Relaxed structures: I4/mmm OsAl2(101) on P63/mmc WSe2(0001)

5 cells of OsAl2(101) on 7 of WSe2(0001), with [15-1] along [5-4-10]; the film is strained by −1.5% and −4.0% in the plane and +1.8% along its normal. The learned potential PET-MAD placed the film on the substrate, for up to three pairs of terminations. DFT then relaxed up to 6 Å on each side of the interface, with the rest of the substrate held and the rest of the film rigid, and the same atoms of each slab alone.

The interface (80 Al, 40 Os, 56 Se and 28 W atoms), relaxed in r2SCAN+rVV10:
204
Lattice="-1.6497 8.5719 0 -6.5986 -5.7146 0 0 0 64" pbc="T T F"
Se -6.592 -1.912 7.661
Se -3.293 -1.912 7.661
Se -4.942 0.946 7.661
Se -1.643 0.946 7.661
Se -6.592 3.803 7.661
Se -3.293 3.803 7.661
Se -1.643 6.66 7.661
W -6.595 -3.817 9.325
W -4.945 -0.959 9.325
W -1.646 -0.959 9.325
W -6.595 1.898 9.325
W -3.296 1.898 9.325
W -4.945 4.755 9.325
W -1.646 4.755 9.325
Se -6.595 -1.912 10.985
Se -3.296 -1.912 10.985
Se -4.945 0.945 10.985
Se -1.646 0.945 10.985
Se -6.595 3.803 10.985
Se -3.296 3.803 10.985
Se -1.646 6.66 10.985
Se -6.599 -3.81 14.301
Se -4.949 -0.952 14.301
Se -1.65 -0.952 14.301
Se -6.599 1.905 14.301
Se -3.299 1.905 14.301
Se -4.949 4.762 14.301
Se -1.65 4.762 14.301
W -6.599 -1.905 15.967
W -3.299 -1.905 15.967
W -4.949 0.952 15.967
W -1.65 0.952 15.967
W -6.599 3.81 15.967
W -3.299 3.81 15.967
W -1.65 6.667 15.967
Se -6.599 -3.81 17.634
Se -4.949 -0.952 17.634
Se -1.65 -0.952 17.634
Se -6.599 1.905 17.634
Se -3.299 1.905 17.634
Se -4.949 4.762 17.634
Se -1.65 4.762 17.634
Se -6.599 -1.905 20.843
Se -3.299 -1.905 20.843
Se -4.949 0.952 20.843
Se -1.65 0.952 20.843
Se -6.599 3.81 20.843
Se -3.299 3.81 20.843
Se -1.65 6.667 20.843
W -6.599 -3.81 22.509
W -4.949 -0.952 22.509
W -1.65 -0.952 22.509
W -6.599 1.905 22.509
W -3.299 1.905 22.509
W -4.949 4.762 22.509
W -1.65 4.762 22.509
Se -6.599 -1.905 24.175
Se -3.299 -1.905 24.175
Se -4.949 0.952 24.175
Se -1.65 0.952 24.175
Se -6.599 3.81 24.175
Se -3.299 3.81 24.175
Se -1.65 6.667 24.175
Se -6.612 -3.759 27.374
Se -4.97 -0.897 27.368
Se -1.653 -0.911 27.394
Se -6.616 1.932 27.421
Se -3.32 1.958 27.387
Se -4.955 4.789 27.41
Se -1.669 4.803 27.417
W -3.335 -1.842 29.034
W -1.67 1.018 29.042
W -6.595 -1.86 29.055
W -4.938 0.979 29.069
W -3.298 3.827 29.09
W -6.635 3.858 29.057
W -1.671 6.697 29.089
Se -6.619 -3.756 30.725
Se -4.944 -0.91 30.745
Se -1.7 -0.889 30.708
Se -6.602 1.951 30.738
Se -4.984 4.821 30.708
Se -3.289 1.938 30.777
Se -1.633 4.794 30.78
Al -2.373 -0.914 33.32
Al -6.075 1.962 33.338
Al -5.037 4.821 33.322
Al -7.109 -0.897 33.361
Al -1.429 1.949 33.365
Os -5.948 -2.87 34.406
Os -4.977 -0.03 34.382
Os -0.329 -0.027 34.42
Os -3.97 2.836 34.396
Os -2.967 5.687 34.419
Al -3.725 -2.049 35.34
Al -2.751 0.792 35.34
Al -6.36 3.673 35.345
Al -7.35 0.808 35.365
Al -1.752 3.657 35.368
Al -5.016 1.594 36.344
Al -6.002 -1.26 36.354
Al -0.395 1.595 36.355
Al -4.028 4.449 36.357
Al -3.035 7.309 36.363
Os -4.77 -3.289 37.393
Os -3.782 -0.432 37.39
Os -7.41 2.426 37.396
Os -2.795 2.422 37.393
Os -1.804 5.282 37.399
Al -7.19 -2.454 38.39
Al -6.199 0.405 38.389
Al -1.582 0.405 38.392
Al -5.212 3.26 38.389
Al -4.222 6.119 38.392
Al -5.883 -4.498 39.374
Al -4.893 -1.641 39.374
Al -3.903 1.216 39.374
Al -2.913 4.074 39.374
Al -1.923 6.931 39.374
Os -7.351 -0.81 40.386
Os -2.732 -0.81 40.386
Os -6.361 2.047 40.386
Os -1.742 2.047 40.386
Os -5.371 4.905 40.386
Al -6.176 -2.836 41.395
Al -5.187 0.021 41.395
Al -0.567 0.021 41.395
Al -4.197 2.878 41.395
Al -3.207 5.736 41.395
Al -3.852 -2.001 42.371
Al -7.481 0.856 42.371
Al -2.862 0.856 42.371
Al -6.491 3.713 42.371
Al -1.872 3.713 42.371
Os -6.309 -1.171 43.383
Os -1.69 -1.171 43.383
Os -5.32 1.687 43.383
Os -0.7 1.687 43.383
Os -4.33 4.544 43.383
Al -5.135 -3.197 44.392
Al -4.145 -0.34 44.392
Al -7.775 2.518 44.392
Al -3.155 2.518 44.392
Al -2.166 5.375 44.392
Al -2.81 -2.362 45.368
Al -6.44 0.495 45.368
Al -1.821 0.495 45.368
Al -5.45 3.352 45.368
Al -0.831 3.352 45.368
Os -6.258 -4.389 46.38
Os -5.268 -1.531 46.38
Os -4.278 1.326 46.38
Os -3.288 4.183 46.38
Os -2.299 7.04 46.38
Al -3.104 -0.7 47.389
Al -6.733 2.157 47.389
Al -2.114 2.157 47.389
Al -5.743 5.014 47.389
Al -1.124 5.014 47.389
Al -6.388 -2.723 48.366
Al -5.398 0.134 48.366
Al -0.779 0.134 48.366
Al -4.409 2.992 48.366
Al -3.419 5.849 48.366
Os -4.227 -1.892 49.377
Os -7.856 0.965 49.377
Os -3.237 0.965 49.377
Os -6.866 3.822 49.377
Os -2.247 3.822 49.377
Al -6.682 -1.061 50.386
Al -2.063 -1.061 50.386
Al -5.692 1.796 50.386
Al -1.073 1.796 50.386
Al -4.702 4.654 50.386
Al -5.355 -3.113 51.378
Al -4.365 -0.256 51.378
Al -7.994 2.601 51.378
Al -3.375 2.601 51.378
Al -2.385 5.459 51.378
Os -3.155 -2.276 52.351
Os -6.784 0.581 52.351
Os -2.165 0.581 52.351
Os -5.794 3.439 52.351
Os -1.175 3.439 52.351
Al -6.567 -4.293 53.441
Al -5.578 -1.436 53.441
Al -4.588 1.422 53.441
Al -3.598 4.279 53.441
Al -2.608 7.136 53.441
Al -4.241 -3.498 54.39
Al -3.251 -0.641 54.39
Al -6.88 2.216 54.39
Al -2.261 2.216 54.39
Al -1.271 5.073 54.39
Os -6.658 -2.659 55.337
Os -5.668 0.198 55.337
Os -1.049 0.198 55.337
Os -4.679 3.055 55.337
Os -3.689 5.912 55.337
Al -5.516 -4.655 56.383
Al -4.526 -1.798 56.383
Al -3.536 1.059 56.383
Al -2.546 3.917 56.383
Al -1.556 6.774 56.383

The strained slab of I4/mmm OsAl2(101) alone (80 Al and 40 Os atoms), relaxed in r2SCAN+rVV10:
120
Lattice="-1.6497 8.5719 0 -6.5986 -5.7146 0 0 0 38.4" pbc="T T F"
Al -7.039 -0.875 7.695
Al -2.42 -0.874 7.695
Al -6.049 1.983 7.695
Al -1.43 1.983 7.695
Al -5.059 4.84 7.695
Os -5.908 -2.866 8.72
Os -4.918 -0.009 8.72
Os -0.299 -0.009 8.72
Os -3.929 2.849 8.72
Os -2.939 5.706 8.72
Al -3.704 -2.03 9.693
Al -7.333 0.828 9.693
Al -2.714 0.828 9.693
Al -6.343 3.685 9.693
Al -1.724 3.685 9.693
Al -5.987 -1.239 10.67
Al -4.997 1.618 10.67
Al -0.378 1.618 10.67
Al -4.008 4.476 10.67
Al -3.018 7.333 10.67
Os -4.764 -3.263 11.717
Os -3.774 -0.406 11.717
Os -7.404 2.452 11.717
Os -2.784 2.452 11.717
Os -1.795 5.309 11.717
Al -7.181 -2.427 12.709
Al -6.191 0.43 12.709
Al -1.572 0.43 12.709
Al -5.201 3.288 12.709
Al -4.211 6.145 12.709
Al -5.875 -4.47 13.696
Al -4.886 -1.613 13.696
Al -3.896 1.244 13.696
Al -2.906 4.102 13.696
Al -1.916 6.959 13.696
Os -7.343 -0.782 14.707
Os -2.724 -0.782 14.707
Os -6.354 2.075 14.707
Os -1.735 2.075 14.707
Os -5.364 4.932 14.707
Al -6.169 -2.808 15.716
Al -5.179 0.049 15.716
Al -0.56 0.049 15.716
Al -4.19 2.906 15.716
Al -3.2 5.763 15.716
Al -3.844 -1.974 16.693
Al -7.474 0.884 16.693
Al -2.855 0.884 16.693
Al -6.484 3.741 16.693
Al -1.865 3.741 16.693
Os -6.302 -1.143 17.704
Os -1.683 -1.143 17.704
Os -5.312 1.714 17.704
Os -0.693 1.714 17.704
Os -4.323 4.572 17.704
Al -5.128 -3.169 18.713
Al -4.138 -0.312 18.713
Al -7.767 2.546 18.713
Al -3.148 2.545 18.713
Al -2.159 5.403 18.713
Al -2.803 -2.334 19.69
Al -6.432 0.523 19.69
Al -1.813 0.523 19.69
Al -5.443 3.38 19.69
Al -0.824 3.38 19.69
Os -6.251 -4.361 20.701
Os -5.261 -1.504 20.701
Os -4.271 1.354 20.701
Os -3.281 4.211 20.701
Os -2.291 7.068 20.701
Al -4.087 -3.53 21.71
Al -3.097 -0.672 21.71
Al -6.726 2.185 21.71
Al -2.107 2.185 21.71
Al -1.117 5.042 21.71
Al -6.381 -2.695 22.687
Al -5.391 0.162 22.687
Al -0.772 0.162 22.687
Al -4.401 3.02 22.687
Al -3.412 5.877 22.687
Os -4.22 -1.864 23.698
Os -7.849 0.993 23.698
Os -3.23 0.993 23.698
Os -6.859 3.85 23.698
Os -2.24 3.85 23.698
Al -6.675 -1.033 24.707
Al -2.056 -1.033 24.707
Al -5.685 1.824 24.707
Al -1.066 1.824 24.707
Al -4.695 4.681 24.707
Al -5.348 -3.085 25.7
Al -4.358 -0.228 25.7
Al -7.987 2.629 25.7
Al -3.368 2.629 25.7
Al -2.378 5.486 25.7
Os -3.147 -2.248 26.672
Os -6.777 0.609 26.672
Os -2.158 0.609 26.672
Os -5.787 3.467 26.672
Os -1.168 3.467 26.672
Al -6.56 -4.265 27.762
Al -5.57 -1.408 27.762
Al -4.581 1.45 27.762
Al -3.591 4.307 27.762
Al -2.601 7.164 27.762
Al -4.233 -3.471 28.711
Al -3.244 -0.613 28.711
Al -6.873 2.244 28.711
Al -2.254 2.244 28.711
Al -1.264 5.101 28.711
Os -6.651 -2.632 29.658
Os -5.661 0.226 29.658
Os -1.042 0.226 29.658
Os -4.671 3.083 29.658
Os -3.682 5.94 29.658
Al -5.508 -4.627 30.704
Al -4.519 -1.77 30.704
Al -3.529 1.087 30.704
Al -2.539 3.945 30.704
Al -1.549 6.802 30.704
